Relaxed surfaces of Sc2Ir12Si7 (P-6)

Miller indices refer to the conventional cell with roughly a = 9.7 Å, c = 3.8 Å. A slab's termination, or an adsorbate's site, needn't be the most stable one. Unless it was free, the lattice is the bulk crystal's, which may come from another functional.

A (20-21) slab (48 Ir, 8 Sc and 28 Si atoms), relaxed in r2SCAN with the first 29 atoms held:
84
Lattice="9.6441 0 0 4.822 11.3005 0 0 0 26.2828" pbc="T T F"
Ir 12.723 9.327 11.401
Ir 7.165 0.777 11.469
Ir 7.268 3.545 11.521
Ir 2.785 6.436 11.461
Ir 6.719 6.256 11.626
Ir 6.702 9.153 11.56
Si 2.536 0.244 11.955
Ir 0.141 0.127 12.061
Ir 1.54 2.475 12.496
Ir 10.48 8.081 12.537
Si 8.799 2.255 12.697
Sc 9.644 5.128 12.654
Si 8.203 7.746 12.842
Si 11.095 10.475 12.93
Sc 4.822 1.788 13.123
Si 5.657 4.664 13.076
Ir 8.79 10.171 13.207
Ir 3.332 4.434 13.286
Ir 4.686 6.921 13.594
Si 4.822 9.749 13.591
Si 11.93 6.664 13.828
Ir 7.901 0.591 14.214
Ir 7.165 3.341 14.282
Ir 7.268 6.109 14.334
Ir 12.429 9 14.274
Ir 1.88 0.416 14.373
Ir 6.719 8.82 14.439
Si 2.536 2.807 14.768
Ir 9.785 2.691 14.874
Si 10.607 11.077 7.571
Ir 4.763 1.948 8.019
Ir 8.396 10.573 7.986
Si 2.482 1.429 8.219
Si 4.754 4.631 8.161
Ir 2.588 3.78 8.644
Ir 11.978 9.471 8.673
Ir 7.244 1.069 8.801
Ir 6.738 3.647 8.876
Ir 6.244 6.511 9.044
Ir 3.496 6.573 8.953
Si 7.24 8.823 9.039
Ir 4.87 8.812 9.228
Ir 10.511 5.436 9.732
Ir 6.364 11.195 9.688
Sc 9.611 2.564 9.831
Si 13.642 10.994 9.796
Si 8.187 5.189 9.86
Si 11.051 7.799 10.003
Si 5.644 2.096 10.289
Sc 9.596 10.404 10.321
Ir 8.748 7.535 10.382
Ir 3.328 1.896 10.472
Ir 4.681 4.372 10.793
Si 2.284 4.064 10.992
Si 4.835 7.477 11.066
Ir 11.229 5.068 15.359
Ir 10.479 10.631 15.359
Si 8.803 4.813 15.513
Sc 9.734 7.738 15.503
Si 8.171 10.346 15.631
Si 6.247 1.757 15.713
Sc 4.73 4.391 15.927
Si 5.704 7.308 15.884
Ir 3.934 1.425 16.004
Ir 4.756 9.898 16.092
Ir 3.384 7.116 16.161
Si 9.718 1.132 16.683
Si 12.136 9.366 16.745
Ir 7.556 0.385 17.073
Ir 1.809 2.966 17.143
Ir 7.968 3.164 17.069
Ir 7.164 5.955 17.183
Ir 7.217 8.799 17.176
Ir 2.045 0.067 17.395
Ir 9.724 5.217 17.632
Si 2.406 5.484 17.655
Ir 11.007 7.728 17.965
Sc 9.721 10.339 17.988
Ir 5.694 1.925 18.062
Si 8.759 7.452 18.237
Si 3.396 1.709 18.397
Sc 4.86 6.63 18.387
Si 6.317 4.183 18.468
Ir 4.009 4.111 18.607

A (21-31) slab (60 Ir, 10 Sc and 35 Si atoms), relaxed in r2SCAN with the first 37 atoms held:
105
Lattice="10.3679 0 0 1.6909 12.1694 0 0 0 26.6605" pbc="T T F"
Ir 2.485 10.095 11.239
Ir 10.583 11.682 11.232
Sc 2.39 7.061 11.418
Si 0.642 0.431 11.476
Ir 6.381 0.616 11.599
Ir 3.913 2.136 11.551
Si 2.311 4.07 11.562
Si 6.176 11.546 11.823
Si 6.146 3.016 11.902
Ir 4.474 4.904 11.921
Ir 8.496 9.925 11.894
Ir 9.879 7.47 12.31
Ir 10.482 4.776 12.531
Ir 1.324 2.308 12.86
Ir 5.442 7.299 12.921
Si 3.817 9.202 12.95
Ir 3.729 11.695 13.239
Si 7.661 8.14 13.306
Sc 7.574 5.15 13.443
Ir 6.045 9.95 13.439
Si 9.312 11.772 13.387
Ir 9.765 0.5 13.668
Ir 7.495 2.087 13.662
Sc 11.36 9.635 13.848
Si 9.613 3.006 13.906
Ir 4.983 3.191 14.029
Ir 2.516 4.711 13.981
Si 11.282 6.645 13.991
Ir 5.408 0.331 14.324
Si 3.088 1.952 14.253
Si 4.748 5.591 14.332
Ir 3.077 7.479 14.351
Ir 8.482 10.045 14.739
Ir 9.085 7.351 14.961
Ir 10.295 4.883 15.29
Ir 4.045 9.874 15.351
Si 2.42 11.777 15.38
Ir 1.874 1.696 7.505
Ir 4.817 11.59 7.864
Ir 5.78 9.128 8.053
Si 6.699 4.026 8.169
Ir 8.294 2.1 8.274
Si 10.439 2.997 8.389
Ir 6.424 6.436 8.49
Ir 8.841 4.868 8.641
Si 1.722 6.662 8.618
Sc 10.35 0.064 8.755
Ir 3.91 7.397 8.776
Ir 1.568 8.988 8.932
Si 3.684 9.9 9.019
Si 3.64 1.459 9.062
Si 7.759 8.759 9.148
Sc 3.863 4.604 9.192
Ir 9.607 10.131 9.171
Si 7.385 0.25 9.36
Ir 5.798 2.267 9.441
Ir 9.832 7.304 9.415
Ir 6.943 11.136 9.563
Ir 0.942 4.846 9.784
Ir 1.499 2.185 10.118
Ir 6.858 4.699 10.521
Ir 4.387 11.896 10.453
Si 5.22 6.663 10.557
Ir 5.149 9.158 10.83
Sc 8.918 2.529 10.89
Si 9.081 5.558 10.876
Ir 7.439 7.37 11.016
Si 10.706 9.201 10.998
Ir 0.558 2.06 15.72
Si 6.285 10.742 15.745
Si 6.203 2.121 15.802
Sc 6.145 7.667 15.847
Ir 2.948 0.368 15.859
Ir 6.115 4.692 16.033
Ir 8.351 3.078 16.143
Si 1.937 4.031 16.251
Sc 8.365 0.075 16.361
Si 8.242 5.572 16.368
Ir 3.58 5.73 16.401
Ir 1.106 7.305 16.414
Si 9.834 9.218 16.427
Si 3.306 8.163 16.741
Ir 1.674 10.045 16.78
Ir 4.118 2.961 16.86
Ir 5.288 0.472 17.329
Ir 7.569 9.922 17.509
Ir 1.021 0.27 17.836
Ir 8.842 7.463 17.759
Si 9.759 2.326 17.993
Ir 9.746 4.776 18.064
Sc 4.695 10.238 18.076
Si 3.159 1.208 18.161
Ir 1.595 3.041 18.263
Si 4.762 4.807 18.288
Sc 6.939 2.62 18.428
Ir 6.946 5.628 18.429
Ir 2.105 5.565 18.497
Ir 4.586 7.243 18.49
Si 6.717 8.089 18.657
Ir 10.067 9.797 18.725
Si 8.507 11.73 18.804
Si 10.767 7.098 18.94
Ir 2.319 8.468 18.922
Ir 8.876 0.452 19.022
Si 1.804 10.758 19.141

A (10-11) slab (36 Ir, 6 Sc and 21 Si atoms), relaxed in r2SCAN with the first 21 atoms held:
63
Lattice="9.6441 0 0 4.822 9.1783 0 0 0 24.713" pbc="T T F"
Sc 9.644 1.578 10.913
Ir 12.723 5.96 11.008
Ir 6.702 5.745 11.106
Si 5.657 1.008 11.173
Ir 3.332 0.725 11.302
Ir 10.48 4.425 11.707
Si 8.203 4.013 11.895
Ir 11.988 8.557 11.916
Si 7.358 7.9 12.215
Ir 4.963 7.757 12.28
Ir 4.686 2.997 12.358
Si 2.286 2.681 12.502
Ir 7.268 1.997 12.814
Si 11.095 6.584 12.815
Ir 8.79 6.21 12.986
Si 4.822 5.69 13.222
Ir 1.54 0.68 13.414
Si 8.799 0.409 13.537
Ir 2.785 4.768 13.643
Ir 6.719 4.545 13.744
Sc 9.644 9.012 13.8
Sc 9.666 0.078 7.9
Si 10.554 8.646 7.854
Ir 6.211 4.006 8.022
Ir 3.553 4.276 7.974
Ir 8.327 8.239 8.065
Si 8.058 2.515 8.277
Ir 10.41 2.621 8.369
Ir 12.003 6.891 8.428
Si 7.293 6.224 8.61
Ir 4.938 6.265 8.767
Si 2.457 1.067 8.887
Ir 4.783 1.53 8.908
Si 11.033 4.912 9.224
Ir 7.314 0.45 9.253
Ir 8.741 4.563 9.497
Ir 6.343 8.313 9.941
Si 4.844 4.318 10.097
Si 13.569 7.978 10.102
Ir 2.792 3.187 10.195
Ir 6.722 2.942 10.35
Sc 9.566 7.345 10.339
Sc 9.72 3.189 14.424
Ir 12.682 7.57 14.459
Si 5.708 2.591 14.601
Ir 6.758 7.353 14.561
Ir 3.357 2.315 14.788
Ir 10.472 6.052 15.151
Si 8.246 5.585 15.394
Ir 7.144 0.925 15.49
Ir 0.092 0.064 15.722
Si 2.426 0.379 15.783
Ir 4.722 4.521 15.828
Si 4.842 6.912 15.984
Si 2.342 4.343 16.065
Ir 7.207 3.576 16.308
Ir 8.761 7.91 16.41
Si 11.065 8.121 16.375
Ir 1.361 2.337 16.715
Sc 4.803 1.345 16.841
Si 8.752 2.001 16.939
Ir 6.695 6.033 17.04
Ir 12.506 6.426 16.997

A (11-21) slab (48 Ir, 8 Sc and 28 Si atoms), relaxed in r2SCAN with the first 32 atoms held:
84
Lattice="10.3679 0 0 -3.0881 9.8973 0 0 0 26.7726" pbc="T T F"
Ir 4.497 0.452 11.325
Ir 8.856 1.075 11.314
Ir 6.454 2.511 11.524
Si 7.192 9.198 11.776
Sc 1.397 1.9 11.854
Ir 9.044 3.764 11.941
Ir 2.873 4.593 11.875
Si 7.28 5.199 11.854
Ir -0.641 6.561 12.267
Si 4.144 6.692 12.371
Si 4.222 2.689 12.455
Si 0.755 4.659 12.824
Si 0.668 8.648 12.752
Ir 5.385 4.745 13.029
Ir 2 6.799 13.306
Ir 6.357 7.474 13.263
Sc 3.493 9.448 13.347
Si 8.057 2.156 13.425
Ir -1.56 8.987 13.579
Ir 9.46 0.348 13.918
Ir 3.529 0.981 13.865
Ir 5.894 2.351 14.312
Ir -0.114 2.974 14.302
Ir 7.852 4.41 14.512
Si 1.31 1.2 14.764
Sc 2.794 3.799 14.841
Si -1.691 7.098 14.841
Ir 0.073 5.663 14.929
Ir 4.271 6.492 14.863
Ir 0.756 8.461 15.255
Si 5.62 4.589 15.442
Si 5.541 8.591 15.359
Ir 6.042 5.226 7.703
Si 2.212 8.267 7.655
Ir 3.664 6.415 8.048
Ir 8.106 6.911 8.04
Ir -0.032 8.418 8.337
Ir 4.358 9.071 8.419
Ir 5.133 0.59 8.626
Si 5.962 3.188 8.821
Si 5.831 7.321 8.758
Ir 7.702 1.716 8.924
Sc -0.006 0.063 9.075
Ir 1.447 2.533 9.093
Si 2.865 0.718 9.316
Si 2.67 4.72 9.332
Ir 7.991 4.613 9.491
Si -0.752 2.817 9.721
Si -0.714 6.72 9.782
Ir 4.022 2.885 10.022
Ir 0.55 4.862 10.321
Ir 4.98 5.577 10.316
Sc 2.091 7.463 10.417
Si 6.663 0.261 10.467
Ir 7.407 7.125 10.62
Ir 4.969 8.333 10.946
Ir -0.959 8.997 10.883
Si 5.146 0.676 15.736
Si 2.134 6.606 15.804
Ir 6.773 6.645 15.979
Sc 8.076 1.381 16.326
Ir 3.386 8.693 16.296
Ir -2.659 9.39 16.267
Si -0.909 4.127 16.401
Ir 2.922 0.98 16.548
Ir 0.493 2.299 16.916
Ir 4.908 2.953 16.962
Ir 1.347 4.942 17.296
Ir -1.012 6.468 17.313
Ir 7.312 4.364 17.438
Sc 4.155 5.79 17.592
Si 2.719 3.16 17.827
Ir 5.682 8.296 17.893
Ir 1.578 7.461 17.979
Ir 5.203 0.45 18.149
Si -0.022 9.145 18.177
Si 10.151 0.514 18.433
Si 7.211 6.521 18.383
Si 6.516 2.506 18.642
Si 3.543 8.544 18.748
Sc 9.248 3.138 18.938
Ir -2.07 8.509 18.944
Ir 1.95 1.296 19.034
Ir 7.922 0.776 19.052

A (11-20) slab (36 Ir, 6 Sc and 21 Si atoms), relaxed in r2SCAN with the first 26 atoms held:
63
Lattice="3.8061 0 0 0 16.704 0 0 0 29.507" pbc="T T F"
Ir 1.903 16.012 12.136
Sc 1.903 2.784 12.272
Sc 0 8.352 12.272
Si 0 13.92 12.272
Ir 0 11.649 12.413
Si 0 0.627 13.107
Ir 1.903 6.091 13.108
Si 0 4.586 13.723
Ir 1.903 10.206 13.812
Ir 1.903 12.992 14.152
Ir 0 15.178 14.169
Ir 0 2.417 14.615
Si 1.903 8.008 14.558
Ir 1.903 0.407 14.718
Si 0 11.491 14.808
Ir 0 6.582 15.057
Ir 1.903 4.404 15.351
Ir 0 9.29 15.604
Si 1.903 14.896 15.653
Si 1.903 2.152 16.249
Ir 0 13.349 16.24
Ir 1.903 7.66 16.958
Sc 0 0 17.094
Si 0 5.568 17.094
Sc 1.903 11.136 17.094
Ir 0 3.297 17.235
Sc 0 16.594 7.824
Ir 1.903 14.486 8.313
Si 0 8.91 8.504
Si 0 12.969 8.849
Ir 1.903 1.832 9.011
Ir 1.903 4.547 9.469
Ir 0 6.772 9.469
Si 0 3.136 9.754
Ir 0 10.798 9.825
Si 1.903 16.352 9.81
Ir 1.903 8.752 9.873
Ir 0 14.939 10.225
Ir 1.903 12.793 10.528
Ir 0 0.954 10.791
Si 1.903 6.536 10.819
Ir 0 4.914 11.44
Si 1.903 10.563 11.369
Ir 1.903 14.442 17.91
Si 0 8.998 17.987
Si 0 12.95 18.528
Ir 1.903 1.836 18.629
Ir 1.903 4.611 18.988
Ir 0 6.837 19
Si 1.903 16.362 19.386
Ir 1.903 8.819 19.546
Ir 0 10.841 19.484
Si 0 3.123 19.592
Ir 0 14.952 19.788
Ir 1.903 12.946 20.275
Ir 0 0.918 20.505
Si 1.903 6.529 20.505
Ir 0 4.986 20.988
Si 1.903 10.632 21.104
Sc 1.903 2.689 21.514
Ir 1.903 15.55 21.633
Ir 0 11.79 21.996
Si 0 14.123 22.032

A (11-21) slab (48 Ir, 8 Sc and 28 Si atoms), relaxed in r2SCAN with the first 32 atoms held:
84
Lattice="10.3679 0 0 -3.0881 9.8973 0 0 0 26.8084" pbc="T T F"
Ir 5.894 2.351 11.402
Ir -0.114 2.974 11.392
Ir 7.852 4.41 11.602
Si 1.31 1.2 11.854
Sc 2.794 3.799 11.931
Si -1.691 7.098 11.931
Ir 0.073 5.663 12.019
Ir 4.271 6.492 11.953
Ir 0.756 8.461 12.345
Si 5.541 8.591 12.449
Si 5.62 4.589 12.532
Si 5.154 0.65 12.83
Si 2.153 6.558 12.901
Ir 6.782 6.644 13.106
Ir -2.614 9.374 13.341
Sc 7.978 1.45 13.425
Ir 3.397 8.698 13.383
Si -0.914 4.055 13.503
Ir 2.926 0.989 13.657
Ir 4.926 2.881 13.943
Ir 0.489 2.248 13.996
Ir 7.291 4.251 14.39
Ir 1.283 4.874 14.379
Ir -1.119 6.31 14.59
Si 2.707 3.1 14.842
Sc 4.192 5.699 14.919
Ir 5.668 8.392 14.941
Si -0.294 8.998 14.919
Ir 1.47 7.563 15.006
Ir 5.241 0.463 15.333
Si 10.026 0.594 15.436
Si 7.017 6.489 15.52
Si 6.703 0.325 7.646
Ir 7.37 7.152 7.758
Sc 2.293 7.768 7.824
Ir 4.923 8.286 8.105
Ir -0.826 8.731 8.09
Ir 4.47 0.368 8.366
Ir 8.843 1.041 8.473
Ir 6.515 2.481 8.689
Si 7.348 5.067 8.837
Si 7.261 9.227 8.821
Ir 9.102 3.592 8.986
Ir 2.829 4.463 9.125
Sc 1.354 1.99 9.151
Si 4.254 2.647 9.397
Si 4.131 6.578 9.477
Ir -1.094 6.453 9.598
Si 0.628 4.727 9.786
Si 0.634 8.688 9.917
Ir 5.439 4.751 10.11
Ir 1.922 6.795 10.337
Ir 6.399 7.451 10.374
Si 8.062 2.163 10.53
Sc 3.524 9.438 10.508
Ir -1.586 9.027 10.693
Ir 3.518 1.018 10.941
Ir 9.444 0.326 11.013
Si 6.563 2.572 15.802
Si 3.534 8.507 15.88
Ir -2.202 8.558 16.042
Ir 1.833 1.389 16.343
Ir 7.873 0.696 16.367
Sc -0.823 3.331 16.428
Ir 4.345 2.854 16.616
Si 0.515 6.035 16.617
Ir 1.979 4.202 16.946
Ir 6.273 4.849 17.016
Ir 0.364 8.468 17.323
Ir 2.745 6.868 17.367
Ir -1.707 6.284 17.457
Sc 5.584 7.733 17.68
Ir 10.177 0.292 17.949
Si 4.113 5.077 17.916
Ir 3.018 9.368 18.074
Si 4.438 1.091 18.203
Ir 6.583 2.374 18.209
Si 1.207 2.547 18.484
Si -1.752 8.421 18.463
Si 7.925 4.422 18.655
Si 8.056 0.612 18.817
Ir 2.359 0.565 19.014
Ir 9.304 2.653 19.07
Ir 3.452 3.149 19.087
